Relaxed structures: Fm-3m NaBr(100) on Pna21 CdP2(100)

8 cells of NaBr(100) on 5 of CdP2(100), with [010] along [012]; the film is strained by +2.5% and −1.9% in the plane and +0.1% along its normal. The learned potential PET-MAD placed the film on the substrate, for up to three pairs of terminations. DFT then relaxed up to 6 Å on each side of the interface, with the rest of the substrate held and the rest of the film rigid, and the same atoms of each slab alone.

The interface (56 Br, 40 Cd, 56 Na and 80 P atoms), relaxed in r2SCAN+rVV10:
232
Lattice="-10.3401 5.4024 0 -5.1701 -10.8047 0 0 0 51.84" pbc="T T F"
P -5.818 -8.306 6.81
P -10.988 -2.904 6.81
P -5.818 -2.904 6.81
P -10.988 2.499 6.81
P -5.818 2.499 6.81
Cd -12.715 -4.758 7.096
Cd -7.545 -4.758 7.096
Cd -2.375 -4.758 7.096
Cd -7.545 0.645 7.096
Cd -2.375 0.645 7.096
P -12.099 -6.962 8.103
P -6.929 -6.962 8.103
P -12.099 -1.56 8.103
P -6.929 -1.56 8.103
P -1.759 -1.56 8.103
P -4.46 -9.308 8.255
P -9.63 -3.906 8.255
P -4.46 -3.906 8.255
P -9.63 1.497 8.255
P -4.46 1.497 8.255
P -8.552 -7.787 9.361
P -13.722 -2.385 9.361
P -8.552 -2.385 9.361
P -3.382 -2.385 9.361
P -8.552 3.017 9.361
Cd -10.326 -5.959 9.701
Cd -5.156 -5.959 9.701
Cd -10.326 -0.557 9.701
Cd -5.156 -0.557 9.701
Cd -10.326 4.845 9.701
Cd -7.752 -8.645 11.595
Cd -12.922 -3.242 11.595
Cd -7.752 -3.242 11.595
Cd -2.582 -3.242 11.595
Cd -7.752 2.16 11.595
P -11.135 -5.085 11.93
P -5.965 -5.085 11.93
P -11.135 0.318 11.93
P -5.965 0.318 11.93
P -0.795 0.318 11.93
P -12.153 -6.628 13.053
P -6.983 -6.628 13.053
P -12.153 -1.226 13.053
P -6.983 -1.226 13.053
P -1.813 -1.226 13.053
P -14.738 -4.176 13.178
P -9.568 -4.176 13.178
P -4.398 -4.176 13.178
P -9.568 1.226 13.178
P -4.398 1.226 13.178
P -13.72 -5.72 14.301
P -8.55 -5.72 14.301
P -3.38 -5.72 14.301
P -8.55 -0.317 14.301
P -3.38 -0.317 14.301
Cd -10.337 -7.562 14.636
Cd -5.167 -7.562 14.636
Cd -10.337 -2.16 14.636
Cd -5.167 -2.16 14.636
Cd -10.337 3.242 14.636
Cd -12.922 -4.861 16.554
Cd -7.752 -4.861 16.554
Cd -2.582 -4.861 16.554
Cd -7.752 0.541 16.554
Cd -2.582 0.541 16.554
P -5.965 -8.421 16.889
P -11.135 -3.019 16.889
P -5.965 -3.019 16.889
P -11.135 2.384 16.889
P -5.965 2.384 16.889
P -12.153 -6.877 18.013
P -6.983 -6.877 18.013
P -12.153 -1.475 18.013
P -6.983 -1.475 18.013
P -1.813 -1.475 18.013
P -14.738 -3.927 18.137
P -9.568 -3.927 18.137
P -4.398 -3.927 18.137
P -9.568 1.475 18.137
P -4.398 1.475 18.137
P -8.55 -7.786 19.261
P -13.72 -2.384 19.261
P -8.55 -2.384 19.261
P -3.38 -2.384 19.261
P -8.55 3.019 19.261
Cd -10.337 -5.943 19.596
Cd -5.167 -5.944 19.596
Cd -10.337 -0.541 19.596
Cd -5.167 -0.541 19.596
Cd -10.337 4.861 19.596
Cd -7.723 -8.662 21.47
Cd -7.77 -3.26 21.515
Cd -2.543 -3.252 21.493
Cd -12.924 -3.229 21.533
Cd -7.788 2.163 21.542
P -11.157 -5.104 21.848
P -6.006 -5.1 21.823
P -5.992 0.312 21.808
P -0.773 0.334 21.826
P -11.108 0.309 21.897
P -7.052 -6.634 22.943
P -1.846 -1.188 22.932
P -12.227 -6.598 22.998
P -4.386 -4.207 23.033
P -12.229 -1.183 23.012
P -7.007 -1.221 22.956
P -4.366 1.196 23.01
P -9.545 -4.277 23.112
P -14.727 -4.182 23.121
P -9.53 1.193 23.198
Cd -10.115 -2.064 24.134
Cd -10.24 -7.557 24.304
Cd -5.08 -7.444 24.326
Cd -4.963 -2.078 24.265
P -3.267 -0.166 24.272
Cd -10.213 3.393 24.321
P -8.454 -5.669 24.356
P -13.614 -5.557 24.365
P -3.321 -5.536 24.363
P -8.368 -0.227 24.385
Br -6.532 -7.861 26.929
Br -5.437 1.874 26.96
Br -4.377 -2.429 27.146
Na -2.893 0.336 27.105
Na -14.336 -4.031 27.226
Na -6.975 -0.81 27.207
Na -12.2 1.388 27.17
Br -10.791 4.114 27.153
Na -9.096 -6.249 27.29
Na -5.456 -5.134 27.262
Na -8.068 3.043 27.342
Br -11.727 -5.157 27.437
Br -8.006 -3.543 27.372
Br -13.23 -1.317 27.54
Br -9.552 0.406 27.524
Na -10.616 -2.41 27.592
Br -2.904 0.31 30.089
Na -6.697 -7.849 30.201
Br -9.25 -6.491 30.22
Br -5.486 -5.131 30.217
Br -14.546 -3.881 30.223
Na -4.243 -2.391 30.209
Br -6.753 -0.952 30.209
Br -12.045 1.653 30.246
Na -5.456 1.702 30.197
Na -10.695 4.267 30.221
Na -11.883 -5.132 30.29
Na -8.02 -3.701 30.26
Na -13.246 -1.113 30.337
Na -9.411 0.33 30.33
Br -8.053 3.006 30.253
Br -10.624 -2.422 30.395
Br -6.769 -7.816 33.199
Na -9.354 -6.465 33.199
Br -11.939 -5.115 33.199
Na -5.476 -5.115 33.199
Na -14.524 -3.764 33.199
Br -8.061 -3.764 33.199
Na -10.646 -2.414 33.199
Br -4.184 -2.414 33.199
Br -13.231 -1.063 33.199
Na -6.769 -1.063 33.199
Br -9.354 0.288 33.199
Na -2.891 0.288 33.199
Na -11.939 1.638 33.199
Br -5.476 1.638 33.199
Na -8.061 2.989 33.199
Br -10.646 4.339 33.199
Na -6.769 -7.816 36.147
Br -9.354 -6.465 36.147
Na -11.939 -5.115 36.147
Br -5.476 -5.115 36.147
Br -14.524 -3.764 36.147
Na -8.061 -3.764 36.147
Br -10.646 -2.414 36.147
Na -4.184 -2.414 36.147
Na -13.231 -1.063 36.147
Br -6.769 -1.063 36.147
Na -9.354 0.288 36.147
Br -2.891 0.288 36.147
Br -11.939 1.638 36.147
Na -5.476 1.638 36.147
Br -8.061 2.989 36.147
Na -10.646 4.339 36.147
Br -6.769 -7.816 39.095
Na -9.354 -6.465 39.095
Br -11.939 -5.115 39.095
Na -5.476 -5.115 39.095
Na -14.524 -3.764 39.095
Br -8.061 -3.764 39.095
Na -10.646 -2.414 39.095
Br -4.184 -2.414 39.095
Br -13.231 -1.063 39.095
Na -6.769 -1.063 39.095
Br -9.354 0.288 39.095
Na -2.891 0.288 39.095
Na -11.939 1.638 39.095
Br -5.476 1.638 39.095
Na -8.061 2.989 39.095
Br -10.646 4.339 39.095
Br -9.352 -6.471 42.028
Br -5.475 -5.121 42.028
Br -14.522 -3.77 42.028
Br -10.645 -2.42 42.028
Br -6.767 -1.069 42.028
Br -2.89 0.282 42.028
Br -11.937 1.632 42.028
Br -8.06 2.983 42.028
Na -6.758 -7.814 42.064
Na -11.928 -5.113 42.064
Na -8.05 -3.762 42.064
Na -4.173 -2.412 42.064
Na -13.22 -1.061 42.064
Na -9.343 0.289 42.064
Na -5.465 1.64 42.064
Na -10.635 4.341 42.064
Na -9.348 -6.47 44.923
Na -5.471 -5.12 44.923
Na -14.519 -3.769 44.923
Na -10.641 -2.418 44.923
Na -6.763 -1.068 44.923
Na -2.886 0.283 44.923
Na -11.933 1.633 44.923
Na -8.056 2.984 44.923
Br -6.765 -7.824 45.053
Br -11.936 -5.122 45.053
Br -8.058 -3.772 45.053
Br -4.18 -2.421 45.053
Br -13.228 -1.071 45.053
Br -9.351 0.28 45.053
Br -5.473 1.63 45.053
Br -10.643 4.332 45.053

The strained slab of Fm-3m NaBr(100) alone (56 Br and 56 Na atoms), relaxed in r2SCAN+rVV10:
112
Lattice="-10.3401 5.4024 0 -5.1701 -10.8047 0 0 0 32" pbc="T T F"
Br -6.771 -7.819 7.098
Br -11.94 -5.119 7.098
Br -8.064 -3.767 7.1
Br -4.185 -2.416 7.099
Br -13.233 -1.066 7.099
Br -9.356 0.285 7.097
Br -5.478 1.636 7.098
Br -10.649 4.335 7.099
Na -9.354 -6.47 7.231
Na -5.478 -5.122 7.231
Na -14.525 -3.77 7.232
Na -10.647 -2.412 7.233
Na -6.769 -1.066 7.228
Na -2.893 0.282 7.229
Na -11.938 1.638 7.229
Na -8.063 2.984 7.229
Na -6.769 -7.814 10.075
Br -9.36 -6.466 10.12
Na -11.942 -5.112 10.076
Br -5.482 -5.115 10.116
Br -14.529 -3.765 10.116
Na -8.066 -3.765 10.077
Br -10.652 -2.413 10.118
Na -4.186 -2.413 10.077
Na -13.236 -1.063 10.073
Br -6.774 -1.062 10.116
Na -9.357 0.289 10.077
Br -2.896 0.289 10.119
Br -11.944 1.638 10.118
Na -5.481 1.638 10.081
Br -8.067 2.99 10.118
Na -10.651 4.339 10.076
Br -6.775 -7.81 13.048
Na -9.36 -6.46 13.048
Br -11.945 -5.109 13.048
Na -5.483 -5.109 13.048
Na -14.53 -3.758 13.048
Br -8.068 -3.758 13.048
Na -10.653 -2.408 13.048
Br -4.19 -2.408 13.048
Br -13.238 -1.057 13.048
Na -6.775 -1.057 13.048
Br -9.36 0.293 13.048
Na -2.898 0.293 13.048
Na -11.945 1.644 13.048
Br -5.483 1.644 13.048
Na -8.068 2.995 13.048
Br -10.653 4.345 13.048
Na -6.775 -7.81 15.997
Br -9.36 -6.46 15.997
Na -11.945 -5.109 15.997
Br -5.483 -5.109 15.997
Br -14.53 -3.758 15.997
Na -8.068 -3.758 15.997
Br -10.653 -2.408 15.997
Na -4.19 -2.408 15.997
Na -13.238 -1.057 15.997
Br -6.775 -1.057 15.997
Na -9.36 0.293 15.997
Br -2.898 0.293 15.997
Br -11.945 1.644 15.997
Na -5.483 1.644 15.997
Br -8.068 2.995 15.997
Na -10.653 4.345 15.997
Br -6.775 -7.81 18.945
Na -9.36 -6.46 18.945
Br -11.945 -5.109 18.945
Na -5.483 -5.109 18.945
Na -14.53 -3.758 18.945
Br -8.068 -3.758 18.945
Na -10.653 -2.408 18.945
Br -4.19 -2.408 18.945
Br -13.238 -1.057 18.945
Na -6.775 -1.057 18.945
Br -9.36 0.293 18.945
Na -2.898 0.293 18.945
Na -11.945 1.644 18.945
Br -5.483 1.644 18.945
Na -8.068 2.995 18.945
Br -10.653 4.345 18.945
Na -6.764 -7.808 21.913
Br -9.359 -6.466 21.877
Na -11.934 -5.107 21.913
Br -5.481 -5.115 21.877
Br -14.529 -3.764 21.877
Na -8.057 -3.757 21.913
Br -10.651 -2.414 21.877
Na -4.179 -2.406 21.913
Na -13.227 -1.055 21.913
Br -6.774 -1.063 21.877
Na -9.349 0.295 21.913
Br -2.896 0.287 21.877
Br -11.944 1.638 21.877
Na -5.472 1.646 21.913
Br -8.066 2.989 21.877
Na -10.642 4.347 21.913
Na -9.355 -6.464 24.773
Na -5.478 -5.114 24.773
Na -14.525 -3.763 24.773
Na -10.648 -2.413 24.773
Na -6.77 -1.062 24.773
Na -2.893 0.289 24.773
Na -11.94 1.639 24.773
Na -8.063 2.99 24.773
Br -6.772 -7.818 24.903
Br -11.942 -5.117 24.903
Br -8.065 -3.766 24.903
Br -4.187 -2.415 24.903
Br -13.235 -1.065 24.903
Br -9.357 0.286 24.903
Br -5.48 1.636 24.903
Br -10.65 4.338 24.903
